Relaxed structures from a DFT study of these cases:
- MoO2Cl2 adsorbed on a full inhibitor layer of dichlorodimethylsilane (bound by SiMe2Cl2 + H* → SiC2H6Cl* + HCl; 3.6 per nm²) on amorphous Al2O3 with 7.2 OH per nm²
- the reaction O-[C2H6ClSi]* + MoO2Cl2 → O-MoO2Cl* + [C2H6ClSi]Cl at a full inhibitor layer of dichlorodimethylsilane (bound by SiMe2Cl2 + H* → SiC2H6Cl* + HCl; 3.6 per nm²) on amorphous Al2O3 with 7.2 OH per nm²
- the reaction O-H* + MoO2Cl2 → O-MoO2Cl* + HCl at a full inhibitor layer of dichlorodimethylsilane (bound by SiMe2Cl2 + H* → SiC2H6Cl* + HCl; 3.6 per nm²) on amorphous Al2O3 with 7.2 OH per nm²
- MoO2Cl2 adsorbed on a full inhibitor layer of dichlorodimethylsilane (bound by SiMe2Cl2 + H* → SiC2H6Cl* + HCl; 3.6 per nm²), less one molecule per cell, on amorphous Al2O3 with 7.2 OH per nm²
- the reaction O-[C2H6ClSi]* + MoO2Cl2 → O-MoOCl2(O[C2H6ClSi])* at a full inhibitor layer of dichlorodimethylsilane (bound by SiMe2Cl2 + H* → SiC2H6Cl* + HCl; 3.6 per nm²), less one molecule per cell, on amorphous Al2O3 with 7.2 OH per nm²
- the reaction O-H* + MoO2Cl2 → O-MoO2Cl* + HCl at a full inhibitor layer of dichlorodimethylsilane (bound by SiMe2Cl2 + H* → SiC2H6Cl* + HCl; 3.6 per nm²), less one molecule per cell, on amorphous Al2O3 with 7.2 OH per nm²

They can include metastable forms and reference structures, such as a clean host or a free molecule. Learned potentials proposed many of the starting structures, and made any amorphous part.

A slab (Al36C6Cl3H29O61Si3), relaxed in r2SCAN+rVV10 with the first 52 atoms held:
138
Lattice="10.3634 0 0 -0.0736 10.699 0 0 0 27.5" pbc="T T F"
H 0.559 4.656 6
H 9.607 0.713 6.199
H 5.632 10.403 6.731
O 0.467 5.129 6.829
O 9.748 10.666 6.761
H 9.216 6.821 7.071
O 5.081 10.394 7.52
H 5.85 3.325 7.611
H 1.074 0.032 7.696
O 8.667 6.339 7.703
O 9.895 2.857 7.856
O 7.309 9.059 7.923
O 7.394 1.112 8.008
O 5.21 2.731 8.013
O 2.407 3.369 8.13
Al 9.449 4.684 8.081
Al 1.776 5.05 8.104
O 2.843 6.349 8.106
Al 8.641 10.293 8.097
O 1.708 0.529 8.281
Al 1.059 2.227 8.485
Al 5.694 1.061 8.626
O 7.882 4.029 8.639
O 9.609 8.793 8.656
Al 8.473 2.212 8.85
Al 5.698 9.097 8.78
Al 8.071 7.672 8.858
O 3.776 9.044 9.201
Al 3.864 3.176 9.336
O 0.419 4.942 9.326
O 9.387 0.712 9.424
Al 3.141 7.388 9.432
O 4.031 1.361 9.509
O 6.329 7.542 9.528
Al 2.936 10.63 9.5
O 5.972 10.427 9.972
Al 6.879 4.149 10.114
O 0.801 2.328 10.245
O 5.134 4.168 10.174
Al 10.305 8.272 10.16
O 1.593 7.613 10.329
O 9.011 7.104 10.36
O 7.605 2.534 10.503
O 2.728 4.054 10.619
Al 0.226 0.58 10.739
O 4.096 6.629 10.674
Al 0.954 4.024 10.781
O 1.936 10.629 10.955
O 7.274 5.504 11.122
Al 5.875 6.843 11.183
O 9.971 9.604 11.252
Al 4.009 4.947 11.604
Al 5.879 10.117 11.641
Al 8.887 5.927 11.701
O 10.07 4.559 11.954
Al 8 1.81 12.092
Al 2 7.286 12.087
O 9.724 1.309 12.203
O 6.373 8.451 12.191
O 4.382 10.537 12.504
O 6.878 0.538 12.589
O 2.478 5.655 12.565
O 5.241 5.968 12.612
O 0.297 7.461 12.688
Al 2.546 10.398 12.697
O 4.482 3.605 12.815
Al 10.094 9.157 12.902
O 2.757 8.534 13.086
O 7.583 3.107 13.169
O 2.294 1.445 13.298
O 8.638 5.952 13.504
O 0.89 10.241 13.536
Al 0.371 1.228 13.718
Al 3.496 2.553 13.802
Al 6.003 3.339 13.816
Al 9.726 4.369 13.823
Al 7.084 8.522 13.866
Al 5.349 0.229 14.044
O 8.83 8.636 13.973
Al 2.272 5.405 14.302
Al 5.156 6.15 14.313
O 0.217 2.892 14.357
Al 9.971 7.069 14.449
O 5.044 1.906 14.498
O 0.57 5.537 14.543
O 2.58 3.721 14.813
O 6.514 7.151 14.781
O 6.603 9.982 14.804
O 9.407 0.848 14.942
H 1.622 3.35 14.855
O 6.041 4.726 14.931
O 3.52 6.555 14.864
O 3.837 10.012 14.921
Al 2.863 8.339 14.961
Al 7.657 5.635 15.099
O 1.021 8.04 15.224
O 8.653 4.171 15.311
Al 9.214 2.528 15.733
Al 7.998 10.693 15.697
O 8.88 6.754 15.928
H 3.827 10.281 15.858
H 0.942 8.072 16.188
O 7.588 1.652 16.263
H 8.596 7.538 16.424
O 3.033 8.387 16.738
O 8.433 9.577 16.941
H 7 1.935 16.966
H 0.422 5.664 17.131
H 6.2 7.976 17.094
O 10.13 2.606 17.204
H 1.865 4.819 17.737
H 5.373 6.532 17.715
H 1.123 9.666 17.738
H 0.574 0.626 17.786
C 5.575 7.593 17.901
C 0.852 5.148 17.99
Si 3.98 8.524 18.019
Cl 4.53 10.592 18.053
C 0.485 10.358 18.292
Si 10.187 3.665 18.411
Si 9.107 9.754 18.414
Cl 8.2 4.306 18.743
H 0.912 5.853 18.821
H 6.145 7.661 18.83
H 8.057 1.113 19.185
Cl 9.18 7.842 19.237
H 0.924 10.493 19.283
C 8.123 0.08 19.538
C 3.121 8.148 19.613
H 7.038 10.376 19.598
H 3.012 7.063 19.7
H 2.128 8.589 19.678
H 1.408 2.509 19.882
C 0.387 2.884 19.995
H 10.113 2.05 20.287
H 8.542 0.098 20.547
H 3.713 8.49 20.464
H 0.382 3.616 20.805

A slab (Al36C6Cl3H29O61Si3), relaxed in r2SCAN+rVV10 with the first 52 atoms held:
138
Lattice="10.3634 0 0 -0.0736 10.699 0 0 0 27.5" pbc="T T F"
H 0.559 4.656 6
H 9.607 0.713 6.199
H 5.632 10.403 6.731
O 0.467 5.129 6.829
O 9.748 10.666 6.761
H 9.216 6.821 7.071
O 5.081 10.394 7.52
H 5.85 3.325 7.611
H 1.074 0.032 7.696
O 8.667 6.339 7.703
O 9.895 2.857 7.856
O 7.309 9.059 7.923
O 7.394 1.112 8.008
O 5.21 2.731 8.013
O 2.407 3.369 8.13
Al 9.449 4.684 8.081
Al 1.776 5.05 8.104
O 2.843 6.349 8.106
Al 8.641 10.293 8.097
O 1.708 0.529 8.281
Al 1.059 2.227 8.485
Al 5.694 1.061 8.626
O 7.882 4.029 8.639
O 9.609 8.793 8.656
Al 8.473 2.212 8.85
Al 5.698 9.097 8.78
Al 8.071 7.672 8.858
O 3.776 9.044 9.201
Al 3.864 3.176 9.336
O 0.419 4.942 9.326
O 9.387 0.712 9.424
Al 3.141 7.388 9.432
O 4.031 1.361 9.509
O 6.329 7.542 9.528
Al 2.936 10.63 9.5
O 5.972 10.427 9.972
Al 6.879 4.149 10.114
O 0.801 2.328 10.245
O 5.134 4.168 10.174
Al 10.305 8.272 10.16
O 1.593 7.613 10.329
O 9.011 7.104 10.36
O 7.605 2.534 10.503
O 2.728 4.054 10.619
Al 0.226 0.58 10.739
O 4.096 6.629 10.674
Al 0.954 4.024 10.781
O 1.936 10.629 10.955
O 7.274 5.504 11.122
Al 5.875 6.843 11.183
O 9.971 9.604 11.252
Al 4.009 4.947 11.604
Al 5.88 10.119 11.64
Al 8.888 5.925 11.698
O 10.064 4.556 11.947
Al 8.005 1.811 12.091
Al 2.003 7.282 12.091
O 9.726 1.303 12.207
O 6.375 8.453 12.191
O 4.384 10.539 12.503
O 6.879 0.542 12.589
O 2.484 5.654 12.576
O 5.243 5.966 12.61
O 0.299 7.462 12.691
Al 2.547 10.393 12.698
O 4.492 3.596 12.803
Al 10.095 9.154 12.901
O 2.76 8.534 13.087
O 7.597 3.11 13.172
O 2.297 1.439 13.301
O 8.632 5.952 13.498
O 0.891 10.234 13.543
Al 0.375 1.225 13.722
Al 3.504 2.549 13.791
Al 6.009 3.342 13.805
Al 9.716 4.363 13.816
Al 7.088 8.524 13.864
Al 5.355 0.231 14.041
O 8.835 8.636 13.98
O 0.207 2.891 14.35
Al 2.266 5.405 14.321
Al 5.152 6.15 14.31
O 5.056 1.909 14.497
O 0.56 5.527 14.521
Al 9.981 7.062 14.457
O 2.593 3.715 14.799
O 6.511 7.154 14.775
O 6.612 9.986 14.802
H 1.644 3.35 14.872
O 6.043 4.727 14.924
O 3.524 6.556 14.865
O 3.847 10.015 14.919
O 9.425 0.848 14.962
Al 2.875 8.337 14.964
Al 7.656 5.644 15.078
O 1.042 8.009 15.247
O 8.644 4.177 15.325
Al 9.236 2.541 15.737
Al 8.01 10.687 15.694
O 8.873 6.753 15.931
H 3.852 10.263 15.861
H 0.99 7.923 16.211
O 7.616 1.645 16.285
H 8.594 7.556 16.401
O 3.087 8.392 16.737
H 6.928 1.915 16.896
O 8.449 9.569 16.936
H 6.192 7.766 17.084
O 10.183 2.65 17.186
H 0.689 0.577 17.486
H 1.221 9.609 17.588
Cl 1.45 5.192 17.706
H 5.287 6.402 17.78
C 5.567 7.452 17.92
Si 4.033 8.486 18.02
Cl 4.723 10.519 18.032
C 0.61 10.363 18.085
H 8.558 5.147 18.226
Si 9.234 9.797 18.345
Si 0.151 3.667 18.381
H 6.159 7.527 18.834
C 8.975 4.498 18.998
H 1.084 10.597 19.04
H 8.327 1.221 19.072
H 8.23 3.742 19.263
Cl 9.338 7.929 19.252
H 2 2.358 19.357
C 8.361 0.211 19.487
H 2.755 7.196 19.637
C 3.148 8.217 19.62
H 7.263 10.56 19.626
C 1.095 2.833 19.741
H 2.31 8.897 19.757
H 9.161 5.111 19.881
H 0.482 2.065 20.217
H 8.843 0.263 20.465
H 1.387 3.557 20.504
H 3.835 8.335 20.46

A slab (Al36C6Cl5H29MoO63Si3), relaxed in r2SCAN+rVV10 with the first 52 atoms held:
143
Lattice="10.3634 0 0 -0.0736 10.699 0 0 0 30" pbc="T T F"
H 0.559 4.656 6
H 9.607 0.713 6.199
H 5.632 10.403 6.731
O 0.467 5.129 6.829
O 9.748 10.666 6.761
H 9.216 6.821 7.071
O 5.081 10.394 7.52
H 5.85 3.325 7.611
H 1.074 0.032 7.696
O 8.667 6.339 7.703
O 9.895 2.857 7.856
O 7.309 9.059 7.923
O 7.394 1.112 8.008
O 5.21 2.731 8.013
O 2.407 3.369 8.13
Al 9.449 4.684 8.081
Al 1.776 5.05 8.104
O 2.843 6.349 8.106
Al 8.641 10.293 8.097
O 1.708 0.529 8.281
Al 1.059 2.227 8.485
Al 5.694 1.061 8.626
O 7.882 4.029 8.639
O 9.609 8.793 8.656
Al 8.473 2.212 8.85
Al 5.698 9.097 8.78
Al 8.071 7.672 8.858
O 3.776 9.044 9.201
Al 3.864 3.176 9.336
O 0.419 4.942 9.326
O 9.387 0.712 9.424
Al 3.141 7.388 9.432
O 4.031 1.361 9.509
O 6.329 7.542 9.528
Al 2.936 10.63 9.5
O 5.972 10.427 9.972
Al 6.879 4.149 10.114
O 0.801 2.328 10.245
O 5.134 4.168 10.174
Al 10.305 8.272 10.16
O 1.593 7.613 10.329
O 9.011 7.104 10.36
O 7.605 2.534 10.503
O 2.728 4.054 10.619
Al 0.226 0.58 10.739
O 4.096 6.629 10.674
Al 0.954 4.024 10.781
O 1.936 10.629 10.955
O 7.274 5.504 11.122
Al 5.875 6.843 11.183
O 9.971 9.604 11.252
Al 4.009 4.947 11.604
Al 5.888 10.108 11.635
Al 8.892 5.922 11.698
O 10.058 4.526 11.955
Al 7.999 1.804 12.089
Al 1.992 7.278 12.076
O 9.726 1.318 12.235
O 6.376 8.438 12.186
O 4.383 10.53 12.467
O 6.898 0.523 12.577
O 2.465 5.649 12.553
O 5.236 5.966 12.607
O 0.28 7.431 12.668
Al 2.543 10.392 12.737
O 4.49 3.592 12.765
Al 10.084 9.131 12.901
O 2.714 8.536 13.069
O 7.631 3.131 13.158
O 2.259 1.442 13.306
O 8.619 5.911 13.498
O 0.817 10.245 13.614
Al 0.315 1.224 13.765
Al 3.514 2.527 13.752
Al 6.014 3.34 13.754
Al 9.673 4.323 13.807
Al 7.082 8.497 13.863
Al 5.33 0.196 14.028
O 8.827 8.58 13.96
Al 2.249 5.406 14.289
Al 5.137 6.134 14.308
O 5.085 1.896 14.398
Al 9.975 7.03 14.442
O 0.206 2.861 14.486
O 0.539 5.476 14.514
O 2.647 3.728 14.761
O 3.508 6.543 14.842
O 6.491 7.138 14.789
O 6.569 9.93 14.791
O 3.73 10.048 14.815
O 6.04 4.71 14.878
H 1.744 3.35 14.954
Al 2.886 8.33 14.963
O 9.135 0.983 15.086
Al 7.623 5.636 15.07
O 1.07 7.952 15.216
O 8.607 4.16 15.349
H 3.651 10.453 15.713
Al 9.274 2.616 15.796
O 8.853 6.722 15.908
Al 7.826 10.661 15.868
H 0.979 7.865 16.189
H 1.138 10.405 16.24
H 8.593 7.529 16.38
O 6.926 1.192 16.699
O 3.225 8.421 16.706
O 4.07 1.005 16.794
O 8.686 9.576 16.923
H 5.55 6.254 17.201
C 0.976 10.666 17.288
H 0.841 1.034 17.353
O 9.549 2.626 17.535
O 5.288 3.296 17.487
Cl 1.563 4.467 17.569
Mo 5.394 1.632 17.678
H 1.903 10.472 17.827
H 4.061 5.587 17.862
C 4.813 6.363 17.999
Si 4.073 8.059 18.01
Si 9.928 9.671 17.964
Cl 5.823 9.293 18.065
H 8.811 5.569 18.236
Cl 0.31 7.714 18.162
H 8.384 2.188 18.489
Si 10.306 3.658 18.587
H 5.329 6.163 18.942
C 9.141 4.992 19.101
Cl 7.458 1.986 19.476
H 8.268 4.551 19.584
C 3.26 8.425 19.635
H 2.767 9.397 19.648
H 1.296 1.904 19.689
C 9.493 10.042 19.721
Cl 4.418 1.29 19.773
H 9.612 5.679 19.803
H 9.414 0.401 19.91
H 2.525 7.659 19.882
C 0.673 2.738 20.013
H 8.585 9.511 20.013
H 4.027 8.435 20.413
H -0.05 9.699 20.356
H 1.312 3.419 20.582
H 10.264 2.364 20.688

A slab (Al36C6Cl4H28MoO63Si3), relaxed in r2SCAN+rVV10 with the first 52 atoms held:
141
Lattice="10.3634 0 0 -0.0736 10.699 0 0 0 30" pbc="T T F"
H 0.559 4.656 6
H 9.607 0.713 6.199
H 5.632 10.403 6.731
O 0.467 5.129 6.829
O 9.748 10.666 6.761
H 9.216 6.821 7.071
O 5.081 10.394 7.52
H 5.85 3.325 7.611
H 1.074 0.032 7.696
O 8.667 6.339 7.703
O 9.895 2.857 7.856
O 7.309 9.059 7.923
O 7.394 1.112 8.008
O 5.21 2.731 8.013
O 2.407 3.369 8.13
Al 9.449 4.684 8.081
Al 1.776 5.05 8.104
O 2.843 6.349 8.106
Al 8.641 10.293 8.097
O 1.708 0.529 8.281
Al 1.059 2.227 8.485
Al 5.694 1.061 8.626
O 7.882 4.029 8.639
O 9.609 8.793 8.656
Al 8.473 2.212 8.85
Al 5.698 9.097 8.78
Al 8.071 7.672 8.858
O 3.776 9.044 9.201
Al 3.864 3.176 9.336
O 0.419 4.942 9.326
O 9.387 0.712 9.424
Al 3.141 7.388 9.432
O 4.031 1.361 9.509
O 6.329 7.542 9.528
Al 2.936 10.63 9.5
O 5.972 10.427 9.972
Al 6.879 4.149 10.114
O 0.801 2.328 10.245
O 5.134 4.168 10.174
Al 10.305 8.272 10.16
O 1.593 7.613 10.329
O 9.011 7.104 10.36
O 7.605 2.534 10.503
O 2.728 4.054 10.619
Al 0.226 0.58 10.739
O 4.096 6.629 10.674
Al 0.954 4.024 10.781
O 1.936 10.629 10.955
O 7.274 5.504 11.122
Al 5.875 6.843 11.183
O 9.971 9.604 11.252
Al 4.009 4.947 11.604
Al 5.879 10.115 11.639
Al 8.889 5.922 11.698
O 10.065 4.541 11.953
Al 8 1.807 12.087
Al 2.005 7.289 12.091
O 9.729 1.32 12.214
O 6.371 8.441 12.178
O 4.378 10.533 12.495
O 6.886 0.535 12.573
O 2.479 5.656 12.568
O 5.237 5.962 12.607
O 0.3 7.452 12.691
Al 2.536 10.394 12.725
O 4.487 3.583 12.777
Al 10.088 9.141 12.9
O 2.733 8.545 13.101
O 7.608 3.122 13.153
O 2.276 1.441 13.309
O 8.633 5.932 13.497
O 0.838 10.249 13.59
Al 0.332 1.234 13.739
Al 3.511 2.535 13.779
Al 6.009 3.346 13.765
Al 9.706 4.354 13.808
Al 7.082 8.494 13.85
Al 5.333 0.205 14.044
O 8.828 8.608 13.963
Al 2.266 5.412 14.308
Al 5.146 6.143 14.309
O 0.227 2.886 14.432
O 5.079 1.903 14.461
O 0.557 5.503 14.521
Al 9.987 7.05 14.464
O 2.643 3.732 14.792
O 6.503 7.14 14.779
O 6.593 9.944 14.767
H 1.724 3.362 14.949
O 6.045 4.719 14.882
O 3.522 6.553 14.859
O 3.79 10.048 14.899
O 9.221 0.964 14.97
Al 2.894 8.335 15.004
Al 7.635 5.638 15.072
O 8.618 4.156 15.32
O 1.068 7.968 15.267
Al 9.287 2.595 15.743
Al 7.946 10.622 15.737
H 3.751 10.367 15.824
O 8.863 6.727 15.914
H 0.988 7.875 16.237
H 1.142 10.379 16.239
H 8.601 7.533 16.39
O 7.176 1.257 16.604
O 3.2 8.412 16.75
O 8.747 9.525 16.802
O 4.294 0.94 17.146
C 0.995 10.646 17.288
H 0.903 1.02 17.355
O 9.685 2.542 17.408
O 5.489 3.387 17.414
Mo 5.729 1.734 17.62
Cl 1.407 4.652 17.67
H 4.584 5.785 17.684
Cl 5.995 8.907 17.839
H 1.904 10.396 17.828
Si 9.884 9.733 17.944
H 8.554 5.405 18.133
Si 4.02 8.17 18.103
Cl 0.194 7.798 18.401
Si 10.175 3.598 18.529
C 4.292 6.394 18.542
C 8.826 4.779 18.985
H 3.382 5.955 18.954
H 7.942 4.217 19.302
H 5.08 6.314 19.294
H 8.855 0.686 19.366
H 3.453 10.219 19.378
C 9.177 10.381 19.52
C 3.408 9.144 19.561
H 1.266 1.992 19.718
Cl 6.065 1.432 19.839
H 9.122 5.44 19.801
H 2.385 8.872 19.823
H 8.36 9.739 19.856
C 0.544 2.757 20.01
H 9.935 10.424 20.304
H 4.05 8.93 20.419
H 10.136 2.287 20.622
H 1.063 3.492 20.628

A slab (Al36C6Cl3H29O61Si3), relaxed in r2SCAN+rVV10 with the first 52 atoms held:
138
Lattice="10.3634 0 0 -0.0736 10.699 0 0 0 27.5" pbc="T T F"
H 0.559 4.656 6
H 9.607 0.713 6.199
H 5.632 10.403 6.731
O 0.467 5.129 6.829
O 9.748 10.666 6.761
H 9.216 6.821 7.071
O 5.081 10.394 7.52
H 5.85 3.325 7.611
H 1.074 0.032 7.696
O 8.667 6.339 7.703
O 9.895 2.857 7.856
O 7.309 9.059 7.923
O 7.394 1.112 8.008
O 5.21 2.731 8.013
O 2.407 3.369 8.13
Al 9.449 4.684 8.081
Al 1.776 5.05 8.104
O 2.843 6.349 8.106
Al 8.641 10.293 8.097
O 1.708 0.529 8.281
Al 1.059 2.227 8.485
Al 5.694 1.061 8.626
O 7.882 4.029 8.639
O 9.609 8.793 8.656
Al 8.473 2.212 8.85
Al 5.698 9.097 8.78
Al 8.071 7.672 8.858
O 3.776 9.044 9.201
Al 3.864 3.176 9.336
O 0.419 4.942 9.326
O 9.387 0.712 9.424
Al 3.141 7.388 9.432
O 4.031 1.361 9.509
O 6.329 7.542 9.528
Al 2.936 10.63 9.5
O 5.972 10.427 9.972
Al 6.879 4.149 10.114
O 0.801 2.328 10.245
O 5.134 4.168 10.174
Al 10.305 8.272 10.16
O 1.593 7.613 10.329
O 9.011 7.104 10.36
O 7.605 2.534 10.503
O 2.728 4.054 10.619
Al 0.226 0.58 10.739
O 4.096 6.629 10.674
Al 0.954 4.024 10.781
O 1.936 10.629 10.955
O 7.274 5.504 11.122
Al 5.875 6.843 11.183
O 9.971 9.604 11.252
Al 4.009 4.947 11.604
Al 5.877 10.123 11.641
Al 8.892 5.921 11.702
O 10.071 4.55 11.963
Al 8.008 1.814 12.094
Al 1.996 7.295 12.08
O 9.732 1.314 12.211
O 6.371 8.452 12.185
O 4.379 10.536 12.508
O 6.877 0.548 12.578
O 2.472 5.665 12.551
O 5.238 5.969 12.611
O 0.29 7.451 12.684
Al 2.54 10.405 12.693
O 4.488 3.598 12.809
Al 10.093 9.152 12.904
O 2.745 8.541 13.083
O 7.601 3.111 13.183
O 2.29 1.448 13.287
O 8.633 5.933 13.51
O 0.885 10.241 13.541
Al 0.369 1.224 13.739
Al 3.498 2.546 13.804
Al 6.005 3.332 13.81
Al 9.709 4.347 13.839
Al 7.078 8.522 13.856
Al 5.344 0.225 14.047
O 8.826 8.617 13.971
Al 2.261 5.42 14.279
Al 5.148 6.152 14.31
O 0.207 2.882 14.401
O 5.051 1.902 14.491
Al 9.963 7.059 14.451
O 0.56 5.531 14.553
H 1.63 3.357 14.829
O 2.577 3.745 14.76
O 6.51 7.152 14.777
O 6.608 9.983 14.782
O 9.382 0.835 14.945
O 6.036 4.726 14.922
O 3.509 6.566 14.856
O 3.857 9.984 14.93
Al 2.849 8.345 14.958
Al 7.649 5.628 15.086
O 1.003 8.052 15.211
O 8.641 4.164 15.352
Al 7.984 10.675 15.71
Al 9.191 2.508 15.772
O 8.859 6.761 15.946
H 3.847 10.231 15.871
H 0.892 8.207 16.158
O 7.568 1.623 16.304
H 8.526 7.604 16.301
O 2.998 8.402 16.747
Cl 2.455 1.479 16.943
H 1.276 4.982 16.943
O 8.367 9.487 16.915
H 7.12 1.795 17.135
H 6.036 7.097 17.145
O 10.038 2.534 17.284
H 4.667 5.976 17.284
C 1.704 4.499 17.824
H 2.793 4.557 17.778
C 5.186 6.809 17.765
Si 1.091 2.746 17.976
Si 4.013 8.243 17.97
H 0.812 10.036 18.029
Cl 5.17 10.015 18.008
H 0.595 8.3 18.313
Si 8.799 9.438 18.477
C 0.271 9.299 18.625
H 1.371 5.066 18.699
H 5.565 6.46 18.726
H 8.165 7.092 18.902
Cl 8.294 0.5 19.432
C 7.995 8.049 19.401
H 6.923 8.209 19.502
C 1.168 2.181 19.737
H 2.539 7.358 19.749
C 3.246 8.186 19.656
H 0.571 9.411 19.668
H 0.893 1.132 19.837
H 2.731 9.114 19.895
H 2.176 2.316 20.134
H 0.475 2.766 20.346
H 4.038 8.039 20.394
H 8.426 7.989 20.403

A slab (Al36C6Cl5H29MoO63Si3), relaxed in r2SCAN+rVV10 with the first 52 atoms held:
143
Lattice="10.3634 0 0 -0.0736 10.699 0 0 0 30" pbc="T T F"
H 0.559 4.656 6
H 9.607 0.713 6.199
H 5.632 10.403 6.731
O 0.467 5.129 6.829
O 9.748 10.666 6.761
H 9.216 6.821 7.071
O 5.081 10.394 7.52
H 5.85 3.325 7.611
H 1.074 0.032 7.696
O 8.667 6.339 7.703
O 9.895 2.857 7.856
O 7.309 9.059 7.923
O 7.394 1.112 8.008
O 5.21 2.731 8.013
O 2.407 3.369 8.13
Al 9.449 4.684 8.081
Al 1.776 5.05 8.104
O 2.843 6.349 8.106
Al 8.641 10.293 8.097
O 1.708 0.529 8.281
Al 1.059 2.227 8.485
Al 5.694 1.061 8.626
O 7.882 4.029 8.639
O 9.609 8.793 8.656
Al 8.473 2.212 8.85
Al 5.698 9.097 8.78
Al 8.071 7.672 8.858
O 3.776 9.044 9.201
Al 3.864 3.176 9.336
O 0.419 4.942 9.326
O 9.387 0.712 9.424
Al 3.141 7.388 9.432
O 4.031 1.361 9.509
O 6.329 7.542 9.528
Al 2.936 10.63 9.5
O 5.972 10.427 9.972
Al 6.879 4.149 10.114
O 0.801 2.328 10.245
O 5.134 4.168 10.174
Al 10.305 8.272 10.16
O 1.593 7.613 10.329
O 9.011 7.104 10.36
O 7.605 2.534 10.503
O 2.728 4.054 10.619
Al 0.226 0.58 10.739
O 4.096 6.629 10.674
Al 0.954 4.024 10.781
O 1.936 10.629 10.955
O 7.274 5.504 11.122
Al 5.875 6.843 11.183
O 9.971 9.604 11.252
Al 4.009 4.947 11.604
Al 5.871 10.118 11.64
Al 8.888 5.93 11.701
O 10.069 4.559 11.953
Al 8.002 1.803 12.089
Al 2.002 7.289 12.085
O 9.727 1.304 12.214
O 6.37 8.454 12.192
O 4.381 10.547 12.513
O 6.88 0.532 12.58
O 2.474 5.655 12.56
O 5.241 5.961 12.605
O 0.301 7.458 12.689
Al 2.546 10.399 12.693
O 4.472 3.6 12.823
Al 10.1 9.153 12.902
O 2.756 8.538 13.083
O 7.581 3.087 13.182
O 2.291 1.447 13.303
O 8.639 5.956 13.5
O 0.893 10.239 13.54
Al 0.378 1.222 13.732
Al 3.497 2.542 13.823
Al 5.998 3.34 13.812
Al 9.727 4.38 13.817
Al 7.091 8.542 13.866
O 8.838 8.634 13.973
Al 5.364 0.226 14.052
Al 2.268 5.412 14.295
Al 5.155 6.158 14.303
O 0.19 2.888 14.365
O 5.053 1.903 14.505
O 0.569 5.535 14.548
Al 9.976 7.071 14.461
O 2.594 3.736 14.825
O 6.508 7.166 14.765
O 6.639 10.009 14.807
H 1.659 3.358 14.917
O 6.036 4.733 14.921
O 3.519 6.555 14.851
O 3.902 9.953 14.934
O 9.42 0.834 14.982
Al 2.869 8.332 14.966
Al 7.648 5.649 15.095
O 1.026 8.044 15.23
O 8.64 4.184 15.296
Al 9.179 2.537 15.68
Al 8.011 10.683 15.76
O 8.853 6.782 15.923
H 3.9 10.19 15.878
H 0.947 8.08 16.195
O 7.635 1.661 16.332
H 8.542 7.61 16.328
O 3.047 8.362 16.749
Cl 2.325 1.134 16.866
O 8.386 9.494 16.959
H 7.175 1.945 17.128
H 6.092 7.086 17.103
O 10.106 2.822 17.193
H 4.775 3.224 17.215
H 4.775 5.906 17.285
O 0.384 5.592 17.705
C 5.267 6.769 17.741
Si 4.048 8.152 17.975
H 0.922 9.732 18.037
Cl 5.183 9.955 18.064
C 4.644 2.855 18.235
H 0.486 8.027 18.315
H 5.346 2.039 18.413
Mo 0.1 4.094 18.394
Si 2.924 2.261 18.537
Si 8.859 9.43 18.515
O 1.895 3.532 18.558
Cl 8.082 4.393 18.589
C 0.297 9.06 18.628
H 5.688 6.445 18.694
H 4.894 3.663 18.927
H 8.006 7.203 19.101
Cl 8.635 0.618 19.37
C 7.928 8.203 19.534
C 3.27 7.99 19.646
H 6.878 8.462 19.647
H 2.597 7.129 19.673
H 0.61 9.13 19.671
H 2.707 8.872 19.941
H 3.394 0.417 20.086
H 1.668 0.85 20.1
C 2.685 1.244 20.054
H 4.058 7.824 20.385
H 8.379 8.163 20.529
Cl 0.058 4.159 20.715
H 2.841 1.872 20.935
